Relaxed surfaces of Gd3Ir2In4 (P-6)

Miller indices refer to the conventional cell with roughly a = 7.8 Å, c = 4.0 Å. A slab's termination, or an adsorbate's site, needn't be the most stable one. Unless it was free, the lattice is the bulk crystal's, which may come from another functional.

A (11-21) slab (9 Gd, 12 In and 6 Ir atoms, net moment 64.6 μB), relaxed in RPBE with the first 9 atoms held:
27
Lattice="8.8667 0 0 -1.7444 8.6934 0 0 0 22.4039" pbc="T T F"
In -0.001 0.012 10.51
Ir 1.793 2.188 10.5
Gd 4.812 6.24 11.075
In 4.47 2.725 11.202
In 1.805 4.921 11.192
Gd 1.634 8.331 11.474
Gd 7.847 2.874 11.759
Ir 6.226 0.384 11.904
In -0.848 6.18 11.904
In 5.026 6.413 7.584
Ir 6.888 8.345 7.876
In 0.031 2.485 8.15
In 2.551 0.467 8.31
Gd 2.931 3.959 8.414
Gd -0.358 6.184 8.583
In 6.179 3.85 8.785
Gd 6.017 0.551 8.941
Ir 2.574 6.767 9.159
Ir 3.641 4.407 13.28
In 1.883 2.122 13.406
Gd 6.604 8.571 13.811
In 3.595 7.099 14.046
Gd 5.165 1.861 14.213
In 6.234 4.949 14.192
Ir 8.038 2.746 14.39
Gd 0.93 4.976 14.438
In 0.797 8.143 14.831

A (11-21) slab (9 Gd, 12 In and 6 Ir atoms, net moment 64.6 μB), relaxed in RPBE with the first 14 atoms held:
27
Lattice="8.8667 0 0 -1.7444 8.6934 0 0 0 22.4039" pbc="T T F"
In 5.026 6.413 6.334
Ir 6.888 8.345 6.626
In 0.031 2.485 6.9
In 2.551 0.467 7.06
Gd 2.931 3.959 7.164
Gd -0.358 6.184 7.333
In 6.179 3.85 7.535
Gd 6.017 0.551 7.691
Ir 2.574 6.767 7.909
Ir 1.793 2.188 9.25
In -0.001 0.012 9.26
Gd 4.812 6.24 9.825
In 1.805 4.921 9.942
In 4.47 2.725 9.952
Gd 1.644 8.334 10.172
Gd 7.863 2.952 10.344
Ir 6.196 0.431 10.61
In -0.795 6.269 10.858
Ir 3.636 4.424 12.03
In 1.869 2.122 12.115
Gd 6.559 8.652 12.55
In 3.585 7.131 12.771
Gd 5.152 1.887 12.94
In 6.219 4.965 12.93
Ir 8.021 2.793 13.017
Gd 0.996 4.953 13.234
In 0.754 8.133 13.53

A (11-21) slab (9 Gd, 12 In and 6 Ir atoms, net moment 64.6 μB), relaxed in RPBE with the first 15 atoms held:
27
Lattice="8.8667 0 0 -1.7444 8.6934 0 0 0 22.4039" pbc="T T F"
In 0.797 8.143 6.323
Gd 0.93 4.976 6.716
Ir 8.038 2.746 6.764
Gd 5.165 1.861 6.941
In 6.234 4.949 6.962
In 3.595 7.099 7.108
Gd 6.604 8.571 7.343
In 1.883 2.122 7.748
Ir 3.641 4.407 7.874
Ir 6.226 0.384 9.25
In -0.848 6.18 9.25
Gd 7.847 2.874 9.394
Gd 1.634 8.331 9.68
In 4.47 2.725 9.952
In 1.805 4.921 9.962
Gd 4.801 6.176 10.033
In 0.028 0.029 10.529
Ir 1.85 2.197 10.688
Ir 2.59 6.767 11.984
Gd 6.053 0.541 12.171
In 6.199 3.84 12.371
Gd -0.337 6.181 12.54
In 2.591 0.45 12.835
Gd 2.952 3.967 12.751
In 0.052 2.486 12.985
Ir 6.923 8.354 13.183
In 5.07 6.418 13.528

A (11-21) slab with CH3 added as an adsorbate (1 C, 9 Gd, 3 H, 12 In and 6 Ir atoms, net moment 64.8 μB), relaxed in RPBE with the first 15 atoms held:
31
Lattice="8.8667 0 0 -1.7444 8.6934 0 0 0 22.4039" pbc="T T F"
In 0.797 8.143 6.323
Gd 0.93 4.976 6.716
Ir 8.038 2.746 6.764
Gd 5.165 1.861 6.941
In 6.234 4.949 6.962
In 3.595 7.099 7.108
Gd 6.604 8.571 7.343
In 1.883 2.122 7.748
Ir 3.641 4.407 7.874
Ir 6.226 0.384 9.25
In -0.848 6.18 9.25
Gd 7.847 2.874 9.394
Gd 1.634 8.331 9.68
In 4.47 2.725 9.952
In 1.805 4.921 9.962
Gd 4.809 6.185 10.026
In -1.743 8.687 10.643
Ir 1.851 2.181 10.679
Ir 2.59 6.764 11.988
Gd 6.039 0.522 12.178
In 6.165 3.777 12.425
Gd -0.394 6.177 12.565
Gd 2.942 3.965 12.737
In 2.584 0.417 12.786
In 0.025 2.464 12.864
In 5.076 6.393 13.461
Ir 6.967 8.33 13.471
C -1.674 8.495 15.568
H 0.885 0.48 15.859
H 7.997 0.208 15.979
H -1.499 7.521 16.051

A (11-21) slab with CH3 added as an adsorbate (1 C, 9 Gd, 3 H, 12 In and 6 Ir atoms, net moment 64.4 μB), relaxed in RPBE with the first 14 atoms held:
31
Lattice="8.8667 0 0 -1.7444 8.6934 0 0 0 22.4039" pbc="T T F"
In 5.026 6.413 6.334
Ir 6.888 8.345 6.626
In 0.031 2.485 6.9
In 2.551 0.467 7.06
Gd 2.931 3.959 7.164
Gd -0.358 6.184 7.333
In 6.179 3.85 7.535
Gd 6.017 0.551 7.691
Ir 2.574 6.767 7.909
Ir 1.793 2.188 9.25
In -0.001 0.012 9.26
Gd 4.812 6.24 9.825
In 1.805 4.921 9.942
In 4.47 2.725 9.952
Gd 1.626 8.348 10.175
Gd 7.868 2.918 10.412
Ir 6.191 0.421 10.605
In -0.787 6.247 10.783
Ir 3.643 4.428 12.036
In 1.835 2.168 12.131
Gd 6.581 8.61 12.526
In 6.239 4.986 12.809
In 3.565 7.124 12.753
Gd 5.144 1.866 12.97
Gd 0.929 4.958 13.215
Ir 8.058 2.623 13.255
In 0.755 8.157 13.534
C 6.801 2.229 15.023
H 6.485 1.177 15.201
H 5.922 2.875 15.243
H 7.508 2.45 15.838
